Relaxed surfaces of FeMgTa4O12 (Cmmm)

Miller indices refer to the conventional cell with roughly a = 6.7 Å, b = 6.7 Å, c = 9.2 Å. A slab's termination, or an adsorbate's site, needn't be the most stable one. Unless it was free, the lattice is the bulk crystal's, which may come from another functional.

A (100) slab with OH added as an adsorbate (Fe6HMg6O73Ta24, net moment 0.6 μB), relaxed in r2SCAN with the first 36 atoms held:
110
Lattice="11.3832 0 0 -3.3836 10.8687 0 0 0 24.2807" pbc="T T F"
O 11.379 0 6.292
O 8.955 1.708 6.257
O 6.42 3.727 6.258
O 3.996 5.435 6.292
O 1.571 7.142 6.258
O -0.963 9.162 6.257
O 2.534 0.759 7.384
Ta 10.108 0.94 7.393
O 6.413 0.992 7.387
O -0.152 2.662 7.372
Mg 7.688 2.717 7.396
O 4.144 2.772 7.374
O 8.962 4.443 7.387
Ta 5.267 4.495 7.393
O 1.457 4.676 7.383
O 6.534 6.193 7.384
O -0.97 6.426 7.387
Ta 2.724 6.375 7.393
O 3.848 8.097 7.374
Mg 0.304 8.152 7.395
O 8.145 8.206 7.372
Ta -2.116 9.929 7.393
O 1.579 9.877 7.387
O 5.457 10.11 7.382
Fe 1.996 2.718 7.511
Fe 5.998 8.153 7.511
Ta 4.439 0.905 7.705
Ta -0.447 4.529 7.705
Ta 8.439 6.339 7.705
Ta 3.553 9.964 7.705
O 11.38 -0.001 8.882
O 9 1.719 8.923
O 6.375 3.716 8.924
O 3.995 5.433 8.882
O 1.617 7.153 8.924
O -1.008 9.149 8.923
O 4.434 0.911 9.547
O -0.445 4.52 9.547
O 8.427 6.349 9.546
O 3.561 9.95 9.545
O 1.994 2.715 9.607
O 5.992 8.147 9.613
Fe 11.381 0 10.888
O 2.206 0.181 10.891
O 6.925 1.682 10.878
Ta 3.185 1.84 10.891
Ta 8.919 1.804 10.889
O -0.49 2.163 10.875
O 4.481 3.269 10.868
Ta 0.805 3.593 10.891
Ta 6.458 3.624 10.886
O 8.45 3.749 10.887
O 1.785 5.251 10.884
Fe 3.99 5.429 10.886
Mg 9.684 5.435 10.878
O 6.2 5.614 10.903
O -0.461 7.117 10.876
Ta 1.536 7.247 10.887
Ta 7.173 7.28 10.917
O 3.508 7.596 10.891
O 8.478 8.706 10.88
Ta 4.816 9.02 10.916
Ta -0.933 9.054 10.888
O 1.067 9.185 10.884
O 5.793 10.684 10.892
Mg 2.306 10.866 10.878
O 4.449 0.925 12.221
O 1.996 2.718 12.171
O -0.455 4.511 12.222
O 8.456 6.351 12.216
O 5.996 8.152 12.18
O 3.548 9.969 12.216
O 9.021 1.742 12.846
O 6.344 3.669 12.846
O 1.614 7.173 12.846
O -1.023 9.115 12.845
O 0.011 0.013 12.879
O 3.966 5.4 12.876
Ta 4.459 0.91 14.068
Ta -0.47 4.519 14.068
Ta 8.433 6.364 14.061
Ta 3.562 9.942 14.06
Fe 1.986 2.703 14.268
O 6.549 6.109 14.334
O 3.897 8.078 14.326
O 2.586 0.658 14.396
Ta 10.113 0.924 14.377
O 6.42 0.987 14.395
O -0.053 2.647 14.382
Mg 7.686 2.717 14.395
O 4.033 2.782 14.393
O 8.951 4.446 14.39
Ta 5.255 4.493 14.365
O 1.406 4.762 14.406
O -0.972 6.422 14.375
Ta 2.703 6.366 14.373
Mg 0.305 8.149 14.376
O 8.069 8.22 14.371
Ta -2.106 9.924 14.384
O 1.581 9.876 14.37
O 5.446 10.166 14.378
Fe 5.983 8.134 14.715
O 0.008 0.002 15.474
O 9.018 1.776 15.508
O 6.35 3.661 15.511
O 4.01 5.466 15.472
O 1.624 7.215 15.519
O -1.01 9.081 15.517
O 5.914 8.038 16.509
H 5.388 7.347 16.927

A (100) slab with O added as an adsorbate (Fe6Mg6O73Ta24, net moment 0.5 μB), relaxed in r2SCAN with the first 36 atoms held:
109
Lattice="11.3832 0 0 -3.3836 10.8687 0 0 0 24.2807" pbc="T T F"
O 11.379 0 6.292
O 8.955 1.708 6.257
O 6.42 3.727 6.258
O 3.996 5.435 6.292
O 1.571 7.142 6.258
O -0.963 9.162 6.257
O 2.534 0.759 7.384
Ta 10.108 0.94 7.393
O 6.413 0.992 7.387
O -0.152 2.662 7.372
Mg 7.688 2.717 7.396
O 4.144 2.772 7.374
O 8.962 4.443 7.387
Ta 5.267 4.495 7.393
O 1.457 4.676 7.383
O 6.534 6.193 7.384
O -0.97 6.426 7.387
Ta 2.724 6.375 7.393
O 3.848 8.097 7.374
Mg 0.304 8.152 7.395
O 8.145 8.206 7.372
Ta -2.116 9.929 7.393
O 1.579 9.877 7.387
O 5.457 10.11 7.382
Fe 1.996 2.718 7.511
Fe 5.998 8.153 7.511
Ta 4.439 0.905 7.705
Ta -0.447 4.529 7.705
Ta 8.439 6.339 7.705
Ta 3.553 9.964 7.705
O 11.38 -0.001 8.882
O 9 1.719 8.923
O 6.375 3.716 8.924
O 3.995 5.433 8.882
O 1.617 7.153 8.924
O -1.008 9.149 8.923
O 4.437 0.913 9.546
O -0.444 4.522 9.546
O 8.423 6.355 9.548
O 3.568 9.947 9.548
O 1.996 2.717 9.606
O 5.995 8.151 9.637
Fe 0 0.005 10.886
Mg 5.689 -0.001 10.876
O 2.201 0.185 10.878
O 6.927 1.681 10.876
Ta 3.188 1.843 10.89
Ta 8.919 1.808 10.89
O -0.485 2.157 10.863
O 4.478 3.278 10.862
Ta 0.806 3.593 10.891
Ta 6.461 3.623 10.89
O 8.45 3.752 10.875
O 1.793 5.25 10.878
Fe 3.991 5.43 10.886
Mg 9.688 5.436 10.876
O 6.197 5.617 10.903
O -0.462 7.118 10.874
Ta 1.531 7.245 10.89
Ta 7.182 7.278 10.926
O 3.512 7.591 10.889
O 8.479 8.71 10.89
Ta 4.808 9.023 10.927
Ta -0.925 9.06 10.89
O 1.07 9.185 10.873
O 5.794 10.685 10.903
O 4.448 0.925 12.214
O 1.997 2.718 12.169
O -0.455 4.51 12.214
O 8.46 6.339 12.213
O 5.994 8.149 12.215
O 3.532 9.964 12.213
O 9.033 1.775 12.839
O 6.343 3.659 12.838
O 1.609 7.17 12.837
O -1 9.134 12.838
O 0.021 0.027 12.864
O 3.973 5.409 12.863
Ta 4.463 0.915 14.063
Ta -0.47 4.52 14.063
Ta 8.434 6.367 14.062
Ta 3.559 9.938 14.062
Fe 1.996 2.717 14.269
O 6.551 6.099 14.302
O 3.892 8.073 14.296
O 8.097 8.23 14.296
O 5.443 10.2 14.301
O 2.588 0.67 14.393
Ta 10.117 0.931 14.368
O 6.422 0.989 14.389
O -0.046 2.652 14.377
Mg 7.688 2.717 14.393
O 4.038 2.783 14.377
O 8.955 4.447 14.389
Ta 5.26 4.503 14.369
O 1.406 4.764 14.391
O -0.968 6.425 14.369
Ta 2.711 6.369 14.375
Mg 0.304 8.152 14.378
Ta -2.101 9.935 14.376
O 1.578 9.879 14.369
Fe 5.992 8.148 14.493
O 0.011 0.007 15.463
O 9.021 1.774 15.503
O 6.354 3.66 15.505
O 3.981 5.424 15.462
O 1.623 7.216 15.512
O -1.014 9.085 15.512
O 5.995 8.151 16.082

A (100) slab with O added as an adsorbate (Fe6Mg6O73Ta24, net moment 0.6 μB), relaxed in r2SCAN with the first 36 atoms held:
109
Lattice="11.3832 0 0 -3.3836 10.8687 0 0 0 24.2807" pbc="T T F"
O 11.379 0 6.292
O 8.955 1.708 6.257
O 6.42 3.727 6.258
O 3.996 5.435 6.292
O 1.571 7.142 6.258
O -0.963 9.162 6.257
O 2.534 0.759 7.384
Ta 10.108 0.94 7.393
O 6.413 0.992 7.387
O -0.152 2.662 7.372
Mg 7.688 2.717 7.396
O 4.144 2.772 7.374
O 8.962 4.443 7.387
Ta 5.267 4.495 7.393
O 1.457 4.676 7.383
O 6.534 6.193 7.384
O -0.97 6.426 7.387
Ta 2.724 6.375 7.393
O 3.848 8.097 7.374
Mg 0.304 8.152 7.395
O 8.145 8.206 7.372
Ta -2.116 9.929 7.393
O 1.579 9.877 7.387
O 5.457 10.11 7.382
Fe 1.996 2.718 7.511
Fe 5.998 8.153 7.511
Ta 4.439 0.905 7.705
Ta -0.447 4.529 7.705
Ta 8.439 6.339 7.705
Ta 3.553 9.964 7.705
O 11.38 -0.001 8.882
O 9 1.719 8.923
O 6.375 3.716 8.924
O 3.995 5.433 8.882
O 1.617 7.153 8.924
O -1.008 9.149 8.923
O 4.436 0.912 9.547
O -0.443 4.522 9.547
O 8.426 6.353 9.545
O 3.565 9.95 9.545
O 1.996 2.717 9.606
O 5.995 8.151 9.614
Fe 0 0.003 10.888
O 2.196 0.184 10.881
O 6.925 1.682 10.877
Ta 3.188 1.84 10.89
Ta 8.916 1.807 10.889
O -0.485 2.154 10.866
O 4.477 3.28 10.865
Ta 0.805 3.595 10.891
Ta 6.461 3.625 10.889
O 8.45 3.751 10.877
O 1.797 5.251 10.88
Fe 3.991 5.43 10.888
Mg 9.683 5.437 10.877
O 6.188 5.617 10.895
O -0.461 7.117 10.875
Ta 1.536 7.251 10.889
Ta 7.173 7.281 10.922
O 3.514 7.585 10.883
O 8.477 8.716 10.883
Ta 4.817 9.02 10.922
Ta -0.93 9.053 10.889
O 1.068 9.185 10.875
O 5.802 10.685 10.894
Mg 2.308 10.865 10.877
O 4.447 0.924 12.213
O 1.997 2.717 12.168
O -0.455 4.51 12.212
O 8.452 6.341 12.21
O 5.995 8.151 12.184
O 3.538 9.96 12.21
O 9.027 1.76 12.839
O 6.348 3.673 12.839
O 1.618 7.176 12.839
O -1.009 9.126 12.838
O 0.014 0.021 12.863
O 3.976 5.412 12.862
Ta 4.458 0.913 14.063
Ta -0.467 4.521 14.063
Ta 8.434 6.36 14.06
Ta 3.557 9.941 14.06
Fe 1.995 2.716 14.266
O 6.555 6.113 14.341
O 3.902 8.084 14.335
O 8.09 8.217 14.334
O 5.437 10.187 14.341
O 2.58 0.67 14.385
Ta 10.112 0.929 14.373
O 6.418 0.991 14.384
O -0.046 2.649 14.374
Mg 7.687 2.716 14.395
O 4.037 2.785 14.375
O 8.957 4.441 14.384
Ta 5.262 4.504 14.372
O 1.411 4.763 14.385
O -0.965 6.422 14.364
Ta 2.713 6.376 14.38
Mg 0.304 8.151 14.378
Ta -2.105 9.926 14.38
O 1.574 9.88 14.366
Fe 5.996 8.152 14.713
O 0.008 0.004 15.463
O 9.022 1.78 15.506
O 6.351 3.653 15.505
O 3.984 5.429 15.462
O 1.615 7.21 15.513
O -1.007 9.091 15.513
O 5.996 8.149 16.357

A (100) slab with O2H added as an adsorbate (Fe6HMg6O74Ta24, net moment 0.6 μB), relaxed in r2SCAN with the first 36 atoms held:
111
Lattice="11.3832 0 0 -3.3836 10.8687 0 0 0 24.2807" pbc="T T F"
O 11.379 0 6.292
O 8.955 1.708 6.257
O 6.42 3.727 6.258
O 3.996 5.435 6.292
O 1.571 7.142 6.258
O -0.963 9.162 6.257
O 2.534 0.759 7.384
Ta 10.108 0.94 7.393
O 6.413 0.992 7.387
O -0.152 2.662 7.372
Mg 7.688 2.717 7.396
O 4.144 2.772 7.374
O 8.962 4.443 7.387
Ta 5.267 4.495 7.393
O 1.457 4.676 7.383
O 6.534 6.193 7.384
O -0.97 6.426 7.387
Ta 2.724 6.375 7.393
O 3.848 8.097 7.374
Mg 0.304 8.152 7.395
O 8.145 8.206 7.372
Ta -2.116 9.929 7.393
O 1.579 9.877 7.387
O 5.457 10.11 7.382
Fe 1.996 2.718 7.511
Fe 5.998 8.153 7.511
Ta 4.439 0.905 7.705
Ta -0.447 4.529 7.705
Ta 8.439 6.339 7.705
Ta 3.553 9.964 7.705
O 11.38 -0.001 8.882
O 9 1.719 8.923
O 6.375 3.716 8.924
O 3.995 5.433 8.882
O 1.617 7.153 8.924
O -1.008 9.149 8.923
O 4.437 0.915 9.547
O -0.442 4.524 9.547
O 8.431 6.353 9.545
O 3.564 9.956 9.545
O 1.997 2.718 9.608
O 5.995 8.157 9.61
Fe 0.004 0.009 10.884
O 2.208 0.184 10.883
O 6.926 1.686 10.889
Ta 3.189 1.842 10.892
Ta 8.92 1.805 10.883
O -0.492 2.169 10.872
O 4.486 3.27 10.879
Ta 0.808 3.597 10.891
Ta 6.46 3.631 10.888
O 8.452 3.75 10.879
O 1.79 5.252 10.888
Fe 3.994 5.434 10.89
Mg 9.682 5.435 10.879
O 6.194 5.619 10.886
O -0.462 7.118 10.882
Ta 1.536 7.249 10.89
Ta 7.171 7.283 10.914
O 3.508 7.6 10.887
O 8.484 8.703 10.892
Ta 4.817 9.021 10.918
Ta -0.93 9.057 10.884
O 1.068 9.186 10.876
O 5.796 10.688 10.9
Mg 2.307 10.867 10.88
O 4.447 0.922 12.223
O 1.997 2.719 12.171
O -0.456 4.512 12.223
O 8.433 6.326 12.217
O 5.993 8.146 12.174
O 3.546 9.967 12.218
O 9.025 1.756 12.849
O 6.361 3.709 12.849
O 1.617 7.177 12.844
O -0.999 9.135 12.845
O 0.034 0.046 12.878
O 3.989 5.421 12.88
Ta 4.465 0.912 14.07
Ta -0.468 4.523 14.069
Ta 8.432 6.367 14.06
Ta 3.573 9.943 14.063
Fe 2.01 2.734 14.268
O 3.902 8.083 14.335
O 8.093 8.233 14.293
O 2.587 0.676 14.408
Ta 10.119 0.943 14.359
O 6.427 0.991 14.39
O -0.042 2.651 14.392
Mg 7.691 2.72 14.395
O 4.052 2.788 14.382
O 8.954 4.447 14.391
Ta 5.264 4.51 14.382
O 1.405 4.772 14.395
O 6.552 6.153 14.433
O -0.977 6.43 14.373
Ta 2.713 6.38 14.382
Mg 0.306 8.159 14.381
Ta -2.095 9.938 14.363
O 1.588 9.881 14.377
O 5.461 10.177 14.355
Fe 6.008 8.153 14.786
O 9.028 1.773 15.512
O 6.359 3.656 15.512
O 3.978 5.428 15.474
O 1.617 7.218 15.519
O -1.021 9.09 15.517
O 7.976 10.83 15.476
O 5.459 8.268 16.564
O 6.87 8.435 16.841
H 6.986 9.399 16.916

A (100) slab with O2H added as an adsorbate (Fe6HMg6O74Ta24, net moment 0.3 μB), relaxed in r2SCAN with the first 36 atoms held:
111
Lattice="11.3832 0 0 -3.3836 10.8687 0 0 0 24.2807" pbc="T T F"
O 11.379 0 6.292
O 8.955 1.708 6.257
O 6.42 3.727 6.258
O 3.996 5.435 6.292
O 1.571 7.142 6.258
O -0.963 9.162 6.257
O 2.534 0.759 7.384
Ta 10.108 0.94 7.393
O 6.413 0.992 7.387
O -0.152 2.662 7.372
Mg 7.688 2.717 7.396
O 4.144 2.772 7.374
O 8.962 4.443 7.387
Ta 5.267 4.495 7.393
O 1.457 4.676 7.383
O 6.534 6.193 7.384
O -0.97 6.426 7.387
Ta 2.724 6.375 7.393
O 3.848 8.097 7.374
Mg 0.304 8.152 7.395
O 8.145 8.206 7.372
Ta -2.116 9.929 7.393
O 1.579 9.877 7.387
O 5.457 10.11 7.382
Fe 1.996 2.718 7.511
Fe 5.998 8.153 7.511
Ta 4.439 0.905 7.705
Ta -0.447 4.529 7.705
Ta 8.439 6.339 7.705
Ta 3.553 9.964 7.705
O 11.38 -0.001 8.882
O 9 1.719 8.923
O 6.375 3.716 8.924
O 3.995 5.433 8.882
O 1.617 7.153 8.924
O -1.008 9.149 8.923
O 4.443 0.912 9.547
O -0.443 4.525 9.547
O 8.423 6.362 9.549
O 3.566 9.952 9.545
O 1.996 2.72 9.605
O 6.041 8.133 9.631
Fe 0.004 0.013 10.87
O 2.199 0.189 10.864
O 6.927 1.676 10.874
Ta 3.191 1.841 10.885
Ta 8.914 1.799 10.883
O -0.491 2.162 10.864
O 4.475 3.284 10.858
Ta 0.807 3.596 10.89
Ta 6.463 3.627 10.888
O 8.449 3.743 10.879
O 1.795 5.254 10.885
Fe 3.993 5.43 10.885
Mg 9.682 5.436 10.887
O 6.184 5.613 10.912
O -0.452 7.123 10.886
Ta 1.546 7.256 10.887
O 3.525 7.577 10.859
O 8.491 8.726 10.915
Ta 4.844 8.997 10.873
Ta -0.919 9.055 10.883
O 1.084 9.186 10.854
O 5.804 10.681 10.89
Mg 2.32 10.858 10.888
Ta 7.223 7.252 11.01
O 4.45 0.924 12.216
O 1.997 2.714 12.166
O -0.452 4.51 12.21
O 8.465 6.31 12.229
O 5.972 8.145 12.193
O 3.558 9.925 12.221
O 0.029 0.082 12.844
O 9.016 1.75 12.844
O 6.325 3.636 12.836
O 1.651 7.205 12.843
O -0.921 9.181 12.832
O 3.954 5.413 12.864
O 8.084 8.31 13.976
Ta 4.474 0.925 14.065
Ta -0.49 4.527 14.057
Ta 3.557 9.92 14.063
O 6.535 6.095 14.238
Ta 8.422 6.416 14.154
Fe 1.99 2.723 14.267
Ta -2.123 9.957 14.297
O 2.604 0.646 14.411
O 6.431 0.98 14.384
Ta 10.099 0.953 14.369
O -0.044 2.658 14.388
Mg 7.681 2.733 14.382
O 4.025 2.782 14.381
Ta 5.257 4.512 14.356
O 8.954 4.45 14.366
O 1.401 4.777 14.396
O -0.959 6.429 14.376
Ta 2.696 6.371 14.385
O 3.944 8.079 14.422
Mg 0.284 8.173 14.391
O 1.583 9.879 14.398
O 5.44 10.188 14.397
Fe 6.062 8.167 14.596
O 7.996 10.857 15.431
O 9.022 1.804 15.511
O 6.344 3.666 15.498
O 3.986 5.435 15.462
O 1.607 7.231 15.517
O -1.174 8.995 15.507
O 8.083 7.065 16.238
O 6.854 7.852 16.32
H 8.768 7.733 16.468

A (100) slab with O2H added as an adsorbate (Fe6HMg6O74Ta24, net moment 0.3 μB), relaxed in r2SCAN with the first 36 atoms held:
111
Lattice="11.3832 0 0 -3.3836 10.8687 0 0 0 24.2807" pbc="T T F"
O 11.379 0 6.292
O 8.955 1.708 6.257
O 6.42 3.727 6.258
O 3.996 5.435 6.292
O 1.571 7.142 6.258
O -0.963 9.162 6.257
O 2.534 0.759 7.384
Ta 10.108 0.94 7.393
O 6.413 0.992 7.387
O -0.152 2.662 7.372
Mg 7.688 2.717 7.396
O 4.144 2.772 7.374
O 8.962 4.443 7.387
Ta 5.267 4.495 7.393
O 1.457 4.676 7.383
O 6.534 6.193 7.384
O -0.97 6.426 7.387
Ta 2.724 6.375 7.393
O 3.848 8.097 7.374
Mg 0.304 8.152 7.395
O 8.145 8.206 7.372
Ta -2.116 9.929 7.393
O 1.579 9.877 7.387
O 5.457 10.11 7.382
Fe 1.996 2.718 7.511
Fe 5.998 8.153 7.511
Ta 4.439 0.905 7.705
Ta -0.447 4.529 7.705
Ta 8.439 6.339 7.705
Ta 3.553 9.964 7.705
O 11.38 -0.001 8.882
O 9 1.719 8.923
O 6.375 3.716 8.924
O 3.995 5.433 8.882
O 1.617 7.153 8.924
O -1.008 9.149 8.923
O 4.442 0.911 9.547
O -0.441 4.526 9.547
O 8.422 6.36 9.549
O 3.567 9.954 9.544
O 1.997 2.72 9.605
O 6.04 8.134 9.63
Fe 0.002 0.012 10.869
O 2.196 0.188 10.865
O 6.926 1.676 10.875
Ta 3.191 1.84 10.885
Ta 8.913 1.799 10.882
O -0.492 2.165 10.864
O 4.476 3.28 10.858
Ta 0.808 3.597 10.891
Ta 6.463 3.628 10.888
O 8.448 3.743 10.879
O 1.799 5.254 10.886
Fe 3.994 5.431 10.886
Mg 9.682 5.435 10.887
O 6.181 5.613 10.911
O -0.451 7.123 10.887
Ta 1.547 7.256 10.887
O 3.524 7.58 10.859
O 8.492 8.724 10.914
Ta 4.844 8.998 10.873
Ta -0.919 9.055 10.883
O 1.084 9.186 10.854
O 5.806 10.681 10.89
Mg 2.321 10.858 10.889
Ta 7.222 7.252 11.009
O 4.449 0.922 12.217
O 1.998 2.713 12.167
O -0.45 4.512 12.21
O 8.462 6.306 12.227
O 5.97 8.144 12.191
O 3.559 9.926 12.222
O 0.028 0.081 12.844
O 9.016 1.75 12.845
O 6.325 3.639 12.837
O 1.652 7.204 12.844
O -0.919 9.181 12.833
O 3.956 5.414 12.866
O 8.082 8.31 13.963
Ta 4.473 0.924 14.066
Ta -0.489 4.529 14.058
Ta 3.556 9.918 14.065
Ta 8.423 6.416 14.151
Fe 1.988 2.72 14.267
O 6.536 6.097 14.251
Ta -2.129 9.956 14.291
O 2.604 0.641 14.412
O 6.43 0.978 14.386
Ta 10.096 0.955 14.37
O -0.046 2.658 14.388
Mg 7.68 2.734 14.383
O 4.024 2.781 14.382
Ta 5.256 4.512 14.357
O 8.954 4.451 14.365
O 1.401 4.777 14.398
O -0.96 6.43 14.375
Ta 2.695 6.372 14.387
O 3.946 8.079 14.427
Mg 0.28 8.172 14.393
O 1.582 9.877 14.399
O 5.439 10.186 14.401
Fe 6.068 8.17 14.606
O 7.997 10.861 15.428
O 9.019 1.806 15.514
O 6.343 3.665 15.5
O 3.986 5.435 15.464
O 1.605 7.231 15.517
O -1.19 8.984 15.51
O 8.127 7.1 16.228
O 6.891 7.873 16.321
H 8.818 7.787 16.393

A (100) slab with O2H added as an adsorbate (Fe6HMg6O74Ta24, net moment 0.3 μB), relaxed in r2SCAN with the first 36 atoms held:
111
Lattice="11.3832 0 0 -3.3836 10.8687 0 0 0 24.2807" pbc="T T F"
O 11.379 0 6.292
O 8.955 1.708 6.257
O 6.42 3.727 6.258
O 3.996 5.435 6.292
O 1.571 7.142 6.258
O -0.963 9.162 6.257
O 2.534 0.759 7.384
Ta 10.108 0.94 7.393
O 6.413 0.992 7.387
O -0.152 2.662 7.372
Mg 7.688 2.717 7.396
O 4.144 2.772 7.374
O 8.962 4.443 7.387
Ta 5.267 4.495 7.393
O 1.457 4.676 7.383
O 6.534 6.193 7.384
O -0.97 6.426 7.387
Ta 2.724 6.375 7.393
O 3.848 8.097 7.374
Mg 0.304 8.152 7.395
O 8.145 8.206 7.372
Ta -2.116 9.929 7.393
O 1.579 9.877 7.387
O 5.457 10.11 7.382
Fe 1.996 2.718 7.511
Fe 5.998 8.153 7.511
Ta 4.439 0.905 7.705
Ta -0.447 4.529 7.705
Ta 8.439 6.339 7.705
Ta 3.553 9.964 7.705
O 11.38 -0.001 8.882
O 9 1.719 8.923
O 6.375 3.716 8.924
O 3.995 5.433 8.882
O 1.617 7.153 8.924
O -1.008 9.149 8.923
O 4.445 0.913 9.547
O -0.44 4.526 9.546
O 8.422 6.364 9.549
O 3.567 9.956 9.544
O 2 2.721 9.605
O 6.047 8.137 9.631
O 3.526 7.576 10.849
O 1.085 9.187 10.848
Fe 0.003 0.013 10.861
O 2.199 0.19 10.862
O 6.928 1.678 10.88
Ta 3.194 1.842 10.886
Ta 8.914 1.797 10.881
O -0.49 2.162 10.861
O 4.478 3.284 10.862
Ta 0.809 3.595 10.89
Ta 6.466 3.632 10.888
O 8.45 3.743 10.873
O 1.796 5.254 10.889
Fe 3.996 5.433 10.886
Mg 9.683 5.436 10.885
O 6.182 5.616 10.907
O -0.45 7.124 10.892
Ta 1.546 7.257 10.887
O 8.496 8.727 10.917
Ta 4.844 8.993 10.868
Ta -0.917 9.059 10.882
O 5.802 10.683 10.896
Mg 2.323 10.859 10.892
Ta 7.228 7.253 11.022
O 4.447 0.921 12.22
O 1.998 2.712 12.167
O -0.454 4.504 12.207
O 8.464 6.299 12.225
O 5.962 8.139 12.19
O 3.555 9.915 12.224
O 0.034 0.082 12.842
O 9.021 1.763 12.847
O 6.331 3.65 12.839
O 1.667 7.214 12.84
O -0.905 9.192 12.835
O 3.962 5.42 12.868
O 8.073 8.323 13.903
Ta 4.477 0.93 14.069
Ta -0.49 4.528 14.054
Ta 3.553 9.913 14.066
Ta 8.435 6.433 14.158
Fe 1.993 2.726 14.271
O 6.549 6.104 14.276
Ta -2.142 9.971 14.268
O 2.608 0.631 14.426
O 6.431 0.981 14.377
Ta 10.089 0.966 14.374
O -0.041 2.661 14.392
Mg 7.678 2.743 14.379
O 4.022 2.784 14.378
Ta 5.262 4.524 14.36
O 8.957 4.462 14.371
O 1.402 4.784 14.392
O -0.948 6.434 14.351
Ta 2.696 6.377 14.387
O 3.957 8.081 14.44
Mg 0.268 8.182 14.406
O 1.582 9.88 14.413
O 5.437 10.197 14.398
Fe 6.088 8.187 14.614
O 11.379 0.001 15.421
O 9.016 1.816 15.517
O 6.337 3.66 15.5
O 3.985 5.437 15.465
O 1.603 7.238 15.514
O -1.261 8.945 15.509
O 8.227 7.192 16.188
H -2.447 7.914 16.238
O 6.978 7.936 16.299

A (100) slab with OH added as an adsorbate (Fe6HMg6O73Ta24), relaxed in r2SCAN with the first 36 atoms held:
110
Lattice="11.3832 0 0 -3.3836 10.8687 0 0 0 24.2807" pbc="T T F"
O 11.379 0 6.292
O 8.955 1.708 6.257
O 6.42 3.727 6.258
O 3.996 5.435 6.292
O 1.571 7.142 6.258
O -0.963 9.162 6.257
O 2.534 0.759 7.384
Ta 10.108 0.94 7.393
O 6.413 0.992 7.387
O -0.152 2.662 7.372
Mg 7.688 2.717 7.396
O 4.144 2.772 7.374
O 8.962 4.443 7.387
Ta 5.267 4.495 7.393
O 1.457 4.676 7.383
O 6.534 6.193 7.384
O -0.97 6.426 7.387
Ta 2.724 6.375 7.393
O 3.848 8.097 7.374
Mg 0.304 8.152 7.395
O 8.145 8.206 7.372
Ta -2.116 9.929 7.393
O 1.579 9.877 7.387
O 5.457 10.11 7.382
Fe 1.996 2.718 7.511
Fe 5.998 8.153 7.511
Ta 4.439 0.905 7.705
Ta -0.447 4.529 7.705
Ta 8.439 6.339 7.705
Ta 3.553 9.964 7.705
O 11.38 -0.001 8.882
O 9 1.719 8.923
O 6.375 3.716 8.924
O 3.995 5.433 8.882
O 1.617 7.153 8.924
O -1.008 9.149 8.923
O 4.426 0.911 9.543
O 8.44 6.339 9.547
O 3.544 9.959 9.547
O 1.944 2.736 9.605
O -0.444 4.514 9.558
O 5.979 8.153 9.594
Ta 3.116 1.891 10.805
O 4.46 3.296 10.841
O 8.468 8.73 10.844
Mg 5.663 0.014 10.896
Fe 11.374 -0.001 10.874
O 2.174 0.186 10.887
O 6.915 1.681 10.862
Ta 8.92 1.82 10.883
O -0.486 2.114 10.891
Ta 6.44 3.609 10.885
O 8.441 3.747 10.891
O 1.824 5.256 10.891
Fe 3.987 5.431 10.882
Mg 9.693 5.424 10.942
O 6.188 5.616 10.884
O -0.459 7.121 10.879
Ta 1.524 7.232 10.889
Ta 7.183 7.278 10.867
O 3.514 7.582 10.868
Ta 4.795 9.032 10.886
Ta -0.922 9.07 10.886
O 1.061 9.19 10.881
O 5.801 10.681 10.864
Ta 0.687 3.674 11.074
O 4.42 0.95 12.204
O 2.009 2.733 12.168
O 8.442 6.398 12.184
O 5.996 8.155 12.155
O 3.548 9.95 12.213
O -0.452 4.505 12.304
O 8.964 1.7 12.831
O 6.317 3.657 12.834
O 1.648 7.209 12.84
O -1.047 9.095 12.842
O 4.008 5.439 12.861
O 7.969 10.825 12.853
Ta 4.433 0.929 14.036
Ta 8.468 6.325 14.028
Ta 3.531 9.944 14.065
O 0.003 2.562 14.171
Fe 2.005 2.686 14.212
O 8.886 4.439 14.214
Ta 10.129 0.946 14.332
Mg 7.683 2.7 14.337
O 1.443 4.757 14.343
Fe 5.995 8.155 14.252
O 2.563 0.64 14.382
O 6.407 0.988 14.376
O 4.03 2.788 14.406
Ta 5.285 4.508 14.379
O 6.569 6.102 14.372
Ta 2.706 6.343 14.362
O -0.991 6.424 14.401
Mg 0.302 8.142 14.379
O 3.962 8.082 14.368
O 8.012 8.217 14.376
Ta -2.129 9.896 14.377
O 1.565 9.88 14.364
O 5.396 10.23 14.417
Ta -0.472 4.467 14.48
O 9.109 1.889 15.489
O 6.376 3.639 15.5
O 4 5.438 15.464
O 1.644 7.225 15.502
O -1.037 9.059 15.516
O 7.987 10.866 15.454
O -0.672 4.186 16.315
H 10.162 3.471 16.672
